Relaxed structures from a DFT study of CHC(O)CO adsorbed on Cu(111)

They can include metastable forms and reference structures, such as a clean host or a free molecule. Learned potentials proposed many of the starting structures, and made any amorphous part.

A slab (C3Cu64HO2), relaxed in rev-vdW-DF2 with the first 32 atoms held:
70
Lattice="10.2041 0 0 -5.102 8.837 0 0 0 22.5" pbc="T T F"
Cu 1.276 0.736 6
Cu 3.826 0.736 6
Cu 6.378 0.736 6
Cu 8.929 0.736 6
Cu 0 2.946 6
Cu 2.551 2.946 6
Cu 5.102 2.946 6
Cu 7.653 2.946 6
Cu -1.276 5.155 6
Cu 1.275 5.155 6
Cu 3.826 5.155 6
Cu 6.378 5.155 6
Cu -2.551 7.364 6
Cu 0 7.364 6
Cu 2.551 7.364 6
Cu 5.102 7.364 6
Cu 0 0 8.083
Cu 2.551 0 8.083
Cu 5.102 0 8.083
Cu 7.653 0 8.083
Cu -1.276 2.209 8.083
Cu 1.275 2.209 8.083
Cu 3.826 2.209 8.083
Cu 6.378 2.209 8.083
Cu -2.551 4.418 8.083
Cu 0 4.418 8.083
Cu 2.551 4.418 8.083
Cu 5.102 4.418 8.083
Cu -3.827 6.628 8.083
Cu -1.276 6.628 8.083
Cu 1.276 6.628 8.083
Cu 3.826 6.628 8.083
Cu -0.03 1.49 10.149
Cu 2.521 1.487 10.142
Cu 7.62 1.49 10.141
Cu -1.305 3.708 10.142
Cu 1.249 3.705 10.143
Cu 3.798 3.707 10.149
Cu 6.345 3.71 10.148
Cu -0.032 5.918 10.138
Cu -1.308 8.119 10.139
Cu 1.246 8.119 10.141
Cu 5.069 1.512 10.162
Cu -2.603 5.903 10.173
Cu 2.543 5.899 10.169
Cu 5.072 5.909 10.17
Cu -3.868 8.111 10.163
Cu 3.808 8.107 10.156
Cu 1.243 0.776 12.197
Cu 3.787 0.762 12.2
Cu 6.336 0.763 12.198
Cu 8.881 0.771 12.193
Cu -0.038 2.972 12.211
Cu 2.484 2.954 12.189
Cu 5.056 2.962 12.226
Cu 7.64 2.958 12.182
Cu -1.297 5.182 12.199
Cu 1.217 5.182 12.199
Cu -2.575 7.403 12.197
Cu -0.04 7.395 12.207
Cu 2.498 7.398 12.203
Cu 3.738 5.158 12.284
Cu 6.387 5.173 12.295
Cu 5.058 7.407 12.283
C 5.084 4.647 13.703
H 5.086 3.662 14.222
C 5.127 7.157 14.263
C 4.888 5.634 14.744
O 5.338 8.065 14.994
O 4.601 5.478 15.913

A slab (C3Cu64HO2), relaxed in rev-vdW-DF2 with the first 32 atoms held:
70
Lattice="10.2041 0 0 -5.102 8.837 0 0 0 22.5" pbc="T T F"
Cu 1.276 0.736 6
Cu 3.826 0.736 6
Cu 6.378 0.736 6
Cu 8.929 0.736 6
Cu 0 2.946 6
Cu 2.551 2.946 6
Cu 5.102 2.946 6
Cu 7.653 2.946 6
Cu -1.276 5.155 6
Cu 1.275 5.155 6
Cu 3.826 5.155 6
Cu 6.378 5.155 6
Cu -2.551 7.364 6
Cu 0 7.364 6
Cu 2.551 7.364 6
Cu 5.102 7.364 6
Cu 0 0 8.083
Cu 2.551 0 8.083
Cu 5.102 0 8.083
Cu 7.653 0 8.083
Cu -1.276 2.209 8.083
Cu 1.275 2.209 8.083
Cu 3.826 2.209 8.083
Cu 6.378 2.209 8.083
Cu -2.551 4.418 8.083
Cu 0 4.418 8.083
Cu 2.551 4.418 8.083
Cu 5.102 4.418 8.083
Cu -3.827 6.628 8.083
Cu -1.276 6.628 8.083
Cu 1.276 6.628 8.083
Cu 3.826 6.628 8.083
Cu -0.032 1.499 10.137
Cu -1.308 3.701 10.139
Cu 1.246 3.7 10.141
Cu -2.581 5.906 10.142
Cu 2.518 5.908 10.141
Cu 5.072 5.909 10.149
Cu -3.853 8.123 10.143
Cu -1.304 8.126 10.149
Cu 1.243 8.128 10.148
Cu 3.797 8.126 10.142
Cu 2.543 1.481 10.169
Cu 5.072 1.49 10.17
Cu 7.601 1.485 10.173
Cu 3.808 3.689 10.157
Cu 6.336 3.692 10.163
Cu -0.033 5.93 10.162
Cu 1.217 0.763 12.199
Cu 8.907 0.764 12.199
Cu -0.04 2.977 12.207
Cu 2.498 2.98 12.203
Cu 7.629 2.984 12.197
Cu -1.315 5.18 12.2
Cu 1.234 5.181 12.198
Cu 3.779 5.189 12.194
Cu 6.345 5.195 12.197
Cu -2.618 7.373 12.189
Cu -0.046 7.379 12.226
Cu 2.538 7.375 12.182
Cu 5.064 7.39 12.211
Cu 3.739 0.74 12.283
Cu 6.388 0.753 12.296
Cu 5.059 2.988 12.283
C 5.084 0.23 13.703
H -0.02 8.082 14.222
C 5.137 2.739 14.263
C 4.885 1.218 14.743
O 5.362 3.644 14.992
O 4.588 1.065 15.91

A slab (C3Cu64HO2), relaxed in rev-vdW-DF2 with the first 32 atoms held:
70
Lattice="10.2041 0 0 -5.102 8.837 0 0 0 22.5" pbc="T T F"
Cu 1.276 0.736 6
Cu 3.826 0.736 6
Cu 6.378 0.736 6
Cu 8.929 0.736 6
Cu 0 2.946 6
Cu 2.551 2.946 6
Cu 5.102 2.946 6
Cu 7.653 2.946 6
Cu -1.276 5.155 6
Cu 1.275 5.155 6
Cu 3.826 5.155 6
Cu 6.378 5.155 6
Cu -2.551 7.364 6
Cu 0 7.364 6
Cu 2.551 7.364 6
Cu 5.102 7.364 6
Cu 0 0 8.083
Cu 2.551 0 8.083
Cu 5.102 0 8.083
Cu 7.653 0 8.083
Cu -1.276 2.209 8.083
Cu 1.275 2.209 8.083
Cu 3.826 2.209 8.083
Cu 6.378 2.209 8.083
Cu -2.551 4.418 8.083
Cu 0 4.418 8.083
Cu 2.551 4.418 8.083
Cu 5.102 4.418 8.083
Cu -3.827 6.628 8.083
Cu -1.276 6.628 8.083
Cu 1.276 6.628 8.083
Cu 3.826 6.628 8.083
Cu -0.027 1.496 10.143
Cu 2.522 1.498 10.149
Cu 5.07 1.5 10.148
Cu 7.623 1.498 10.142
Cu -1.307 3.709 10.137
Cu -2.584 5.91 10.139
Cu -0.03 5.91 10.141
Cu -3.856 8.115 10.142
Cu 1.243 8.117 10.141
Cu 3.796 8.118 10.149
Cu 1.267 3.69 10.169
Cu 3.797 3.7 10.17
Cu 6.325 3.694 10.173
Cu 2.533 5.898 10.157
Cu 5.061 5.902 10.162
Cu -1.309 8.139 10.162
Cu 1.209 0.745 12.189
Cu 6.365 0.747 12.182
Cu 3.781 0.752 12.227
Cu 8.891 0.762 12.211
Cu -0.058 2.973 12.199
Cu 7.632 2.973 12.199
Cu -1.316 5.186 12.207
Cu 1.222 5.189 12.203
Cu 6.354 5.193 12.196
Cu -2.591 7.389 12.2
Cu -0.041 7.391 12.198
Cu 2.504 7.398 12.194
Cu 5.069 7.405 12.197
Cu 2.463 2.95 12.284
Cu 5.112 2.961 12.295
Cu 3.784 5.197 12.282
C 3.807 2.439 13.703
H 3.8 1.454 14.222
C 3.878 4.947 14.261
C 3.619 3.428 14.743
O 4.113 5.851 14.99
O 3.326 3.277 15.911

A slab (C3Cu64HO2), relaxed in rev-vdW-DF2 with the first 32 atoms held:
70
Lattice="10.2041 0 0 -5.102 8.837 0 0 0 22.5" pbc="T T F"
Cu 1.276 0.736 6
Cu 3.826 0.736 6
Cu 6.378 0.736 6
Cu 8.929 0.736 6
Cu 0 2.946 6
Cu 2.551 2.946 6
Cu 5.102 2.946 6
Cu 7.653 2.946 6
Cu -1.276 5.155 6
Cu 1.275 5.155 6
Cu 3.826 5.155 6
Cu 6.378 5.155 6
Cu -2.551 7.364 6
Cu 0 7.364 6
Cu 2.551 7.364 6
Cu 5.102 7.364 6
Cu 0 0 8.083
Cu 2.551 0 8.083
Cu 5.102 0 8.083
Cu 7.653 0 8.083
Cu -1.276 2.209 8.083
Cu 1.275 2.209 8.083
Cu 3.826 2.209 8.083
Cu 6.378 2.209 8.083
Cu -2.551 4.418 8.083
Cu 0 4.418 8.083
Cu 2.551 4.418 8.083
Cu 5.102 4.418 8.083
Cu -3.827 6.628 8.083
Cu -1.276 6.628 8.083
Cu 1.276 6.628 8.083
Cu 3.826 6.628 8.083
Cu 7.624 1.489 10.148
Cu -1.304 3.702 10.141
Cu 3.787 3.703 10.147
Cu -2.584 5.911 10.138
Cu -3.858 8.119 10.139
Cu -1.309 8.119 10.139
Cu 1.244 8.117 10.14
Cu -0.028 1.492 10.151
Cu 2.51 1.504 10.165
Cu 5.065 1.502 10.158
Cu 1.26 3.703 10.177
Cu 6.334 3.699 10.155
Cu -0.014 5.899 10.157
Cu 2.523 5.898 10.173
Cu 5.054 5.911 10.163
Cu 3.794 8.116 10.151
Cu 1.222 0.744 12.203
Cu 3.786 0.724 12.194
Cu 6.342 0.763 12.205
Cu 8.886 0.762 12.219
Cu -0.05 2.957 12.197
Cu 5.067 2.971 12.228
Cu 7.615 2.964 12.202
Cu -1.331 5.176 12.187
Cu 6.365 5.196 12.194
Cu -2.593 7.388 12.202
Cu -0.039 7.4 12.191
Cu 2.512 7.405 12.201
Cu 5.065 7.404 12.202
Cu 2.512 2.91 12.301
Cu 1.214 5.193 12.298
Cu 3.831 5.199 12.273
C 3.585 3.806 13.714
H 4.447 3.343 14.243
C 1.347 4.947 14.272
C 2.821 4.485 14.744
O 0.44 5.132 15.011
O 3.117 4.721 15.895

A slab (C3Cu64HO2), relaxed in rev-vdW-DF2 with the first 32 atoms held:
70
Lattice="10.2041 0 0 -5.102 8.837 0 0 0 22.5" pbc="T T F"
Cu 1.276 0.736 6
Cu 3.826 0.736 6
Cu 6.378 0.736 6
Cu 8.929 0.736 6
Cu 0 2.946 6
Cu 2.551 2.946 6
Cu 5.102 2.946 6
Cu 7.653 2.946 6
Cu -1.276 5.155 6
Cu 1.275 5.155 6
Cu 3.826 5.155 6
Cu 6.378 5.155 6
Cu -2.551 7.364 6
Cu 0 7.364 6
Cu 2.551 7.364 6
Cu 5.102 7.364 6
Cu 0 0 8.083
Cu 2.551 0 8.083
Cu 5.102 0 8.083
Cu 7.653 0 8.083
Cu -1.276 2.209 8.083
Cu 1.275 2.209 8.083
Cu 3.826 2.209 8.083
Cu 6.378 2.209 8.083
Cu -2.551 4.418 8.083
Cu 0 4.418 8.083
Cu 2.551 4.418 8.083
Cu 5.102 4.418 8.083
Cu -3.827 6.628 8.083
Cu -1.276 6.628 8.083
Cu 1.276 6.628 8.083
Cu 3.826 6.628 8.083
Cu 5.08 1.456 10.073
Cu -0.035 5.887 10.141
Cu -3.845 8.13 10.142
Cu -1.302 8.12 10.145
Cu 1.246 8.102 10.128
Cu 3.792 8.131 10.14
Cu -0.024 1.504 10.156
Cu 2.535 1.515 10.188
Cu 7.624 1.522 10.174
Cu -1.32 3.691 10.187
Cu 1.274 3.682 10.206
Cu 3.788 3.71 10.156
Cu 6.355 3.707 10.164
Cu -2.591 5.904 10.167
Cu 2.533 5.899 10.163
Cu 5.079 5.907 10.166
Cu 5.068 2.803 12.027
Cu 3.787 0.702 12.215
Cu 6.37 0.692 12.168
Cu 1.232 0.784 12.209
Cu 8.895 0.783 12.215
Cu -0.038 2.975 12.231
Cu -1.307 5.176 12.224
Cu 1.225 5.186 12.221
Cu 3.75 5.265 12.229
Cu 6.38 5.257 12.249
Cu -2.579 7.412 12.198
Cu -0.039 7.368 12.202
Cu 2.507 7.407 12.202
Cu 5.072 7.468 12.168
Cu 7.576 2.976 12.444
Cu 2.529 2.983 12.472
C 3.991 2.644 13.825
O 5.071 4.809 13.776
C 5.069 3.518 14.04
C 6.487 2.939 14.267
H 4.053 1.694 14.383
O 6.949 2.412 15.231
